Relaxed structures: Si0.09375Ge0.90625/Si0.21875Ge0.78125 on Si0.09375Ge0.90625(001)

Each layer is strained to the substrate's lattice, and an alloy is one quasirandom cell.

Bulk Si0.21875Ge0.78125, strained in its (001) plane (25 Ge and 7 Si atoms), relaxed in r2SCAN+rVV10:
32
Lattice="7.962 0 0 0 7.962 0 0 0 11.1458" pbc="T T T"
Ge 0.004 0.023 0.726
Ge 0.01 3.957 0.673
Ge 3.972 3.98 0.704
Si 3.977 0 0.752
Si 5.954 0.007 2.069
Ge 1.982 4.002 2.113
Ge 5.981 3.972 2.089
Si 2.008 7.945 2.09
Ge 1.967 1.959 3.476
Ge 5.995 1.953 3.483
Si 1.989 6.004 3.45
Ge 5.972 6.006 3.454
Ge 0.03 5.989 4.841
Ge 3.95 5.986 4.847
Si 0.005 1.974 4.863
Ge 3.976 1.979 4.87
Ge 0.005 3.958 6.227
Ge 0.032 0.025 6.262
Ge 3.95 0.002 6.293
Ge 3.976 3.982 6.257
Si 1.982 0.008 7.664
Ge 5.981 0.005 7.657
Ge 1.985 3.971 7.668
Ge 5.976 3.976 7.662
Ge 1.99 6.006 9.038
Ge 1.966 1.954 9.07
Ge 5.995 1.982 9.093
Ge 5.971 5.98 9.062
Si 0.008 1.976 10.462
Ge 3.972 1.952 10.485
Ge 0.004 5.985 10.455
Ge 3.976 6.01 10.478

A superlattice of the two layers (78 Ge and 18 Si atoms), relaxed in r2SCAN:
96
Lattice="7.962 0 0 0 7.962 0 0 0 33.5976" pbc="T T T"
Si 0.026 0.027 0.712
Ge 0 3.953 0.654
Ge 3.982 3.985 0.686
Ge 3.954 7.96 0.734
Si 1.959 0.005 2.082
Ge 6.003 0.026 2.096
Ge 1.983 3.977 2.083
Ge 5.98 3.956 2.099
Ge 1.985 1.964 3.477
Si 5.976 1.99 3.488
Ge 1.977 5.999 3.469
Ge 5.983 5.973 3.493
Ge 4.007 1.985 4.873
Ge 7.935 1.989 4.881
Ge 0.003 5.973 4.91
Ge 3.976 5.977 4.89
Ge 3.986 0.004 6.31
Ge 7.957 0.006 6.314
Ge 3.982 3.977 6.307
Ge 7.961 3.975 6.31
Ge 1.991 0.005 7.724
Ge 1.987 3.976 7.729
Ge 5.976 3.981 7.738
Ge 5.972 7.961 7.732
Ge 1.986 1.988 9.148
Ge 1.986 5.974 9.148
Ge 5.978 1.983 9.155
Ge 5.978 5.978 9.156
Ge 0.006 1.963 10.584
Ge 3.978 1.987 10.556
Ge 0 5.999 10.591
Ge 3.982 5.974 10.563
Si 0.022 0.004 11.984
Ge 3.958 0.005 11.982
Ge 3.987 3.976 11.97
Ge 7.957 3.976 11.985
Si 1.965 0 13.336
Ge 5.998 0.03 13.362
Ge 1.998 3.981 13.384
Ge 5.964 3.951 13.412
Ge 1.991 1.945 14.748
Si 5.97 1.971 14.782
Ge 1.993 6.017 14.751
Ge 5.967 5.991 14.775
Ge 3.999 1.939 16.169
Ge 7.944 1.972 16.153
Ge 0.003 5.989 16.169
Ge 3.976 6.021 16.196
Ge 0.005 3.981 17.549
Ge 3.976 3.973 17.546
Ge -0.001 0 17.609
Si 3.981 0.007 17.615
Si 5.949 0.003 18.945
Ge 1.99 3.999 18.972
Ge 5.972 3.976 18.957
Si 2.013 7.947 18.958
Ge 1.967 1.961 20.346
Si 1.997 6.002 20.316
Ge 5.963 6.006 20.331
Ge 5.994 1.955 20.353
Si 0.005 1.976 21.735
Ge 3.976 1.979 21.744
Ge 0.033 5.988 21.709
Ge 3.947 5.986 21.729
Ge 0.033 0.025 23.137
Ge 0.005 3.959 23.102
Ge 3.975 3.98 23.136
Ge 3.949 0.004 23.173
Si 1.982 0.009 24.545
Ge 5.981 0.005 24.538
Ge 1.985 3.971 24.548
Ge 5.977 3.975 24.542
Ge 1.99 6.005 25.922
Ge 5.971 5.979 25.945
Ge 1.966 1.955 25.954
Ge 5.995 1.982 25.978
Si 0.009 1.977 27.348
Ge 0.005 5.984 27.34
Ge 3.97 1.954 27.376
Ge 3.976 6.008 27.367
Ge 0.011 3.957 28.707
Ge 0.005 0.023 28.757
Si 3.976 0 28.785
Ge 3.971 3.981 28.751
Si 5.954 0.007 30.099
Ge 5.988 3.97 30.133
Si 2.008 7.943 30.125
Ge 1.975 4.003 30.162
Ge 6 1.944 31.524
Ge 1.963 1.951 31.519
Si 1.983 6.011 31.498
Ge 5.98 6.014 31.49
Si 0.006 1.942 32.919
Ge 3.977 1.975 32.906
Ge 0.026 6.021 32.904
Ge 3.956 5.99 32.877
